Tetragonal Ti8CoPd3 from first principles

The starting structure is a guess, made by putting other elements into another crystal's structure, and relaxing or resizing it with learned potentials.

Method
The geometry is from PBEsol (Quantum ESPRESSO, 40 Ry cutoff) under symmetry constraints. Single-point runs followed with r2SCAN (VASP) and SCAN+rVV10 (VASP). Values from the machine-learned potential MACE-MPA-0 follow a separate relaxation.

Computing times, on virtual CPUs of a shared Intel Xeon server
Method | k-points | One run
PBEsol (Quantum ESPRESSO) | 10×10×2 | 11 min on 16 CPUs
r2SCAN (VASP) | 10×10×2 | not given
SCAN+rVV10 (VASP) | 10×10×2 | not given
MACE-MPA-0 | n/a | under 1 s on 1 CPU
PBEsol+DMFT (w2dynamics) | 12×12×2 | not given
One run is the wall time to compute the 12-atom cell from scratch, at fixed geometry with those k-points, plus any analysis of its bands, orbitals and charges, which differs between methods. DMFT's k-points and times are for primitive cells, which can have fewer atoms, and one run covers its bands and all the iterations of its loop.

SCAN+rVV10 is the meta-GGA SCAN with nonlocal correlation for dispersion forces. The density of states is a broadened average over interpolated bands, and can be 20% or more from the value at the Fermi level itself. The spins were started parallel, and another order may lie lower.

Structure
The crystal is tetragonal, P4/mmm (No. 123), with a = 3.035 Å, c = 19.684 Å. Its sites are Ti 2g (0, 0, 0.1608), 2g (0, 0, 0.3286), 2h (1/2, 1/2, 0.0730), 2h (1/2, 1/2, 0.4161); Co 1a (0, 0, 0); Pd 1b (0, 0, 1/2), 2h (1/2, 1/2, 0.2446).

Properties
Property | Method and value
Formation energy (eV/atom) | PBEsol gives −0.419, MACE-MPA-0 gives −0.416
Spin moment per atom (μB) | PBEsol gives 0.00, r2SCAN gives 0.06, SCAN+rVV10 gives 0.06
Volume per atom (Å³) | PBEsol gives 15.11, MACE-MPA-0 gives 15.59
Bulk modulus (GPa) | MACE-MPA-0 gives 161
Density of states within 0.4 eV of E_F (states/eV per atom) | PBEsol gives 0.83, r2SCAN gives 0.69, SCAN+rVV10 gives 0.69

It has no band gap in PBEsol. The force field EAM has no result, as it relaxes the parent to another structure. Dynamical mean-field theory (PBEsol+DMFT in w2dynamics; U = 7.3 eV and J = 0.88 eV on Co d; U = 5.1 eV and J = 0.7 eV on Pd d; U = 3.7 eV and J = 0.57 eV on Ti d) describes the paramagnet at 600 K. Such results depend on U and J. The paramagnet is a Fermi liquid. It has a mass enhancement of 1.3 and no large unscreened d moment.

Stability
At 0 K, MACE-MPA-0 finds no imaginary vibration in a supercell of 48 atoms.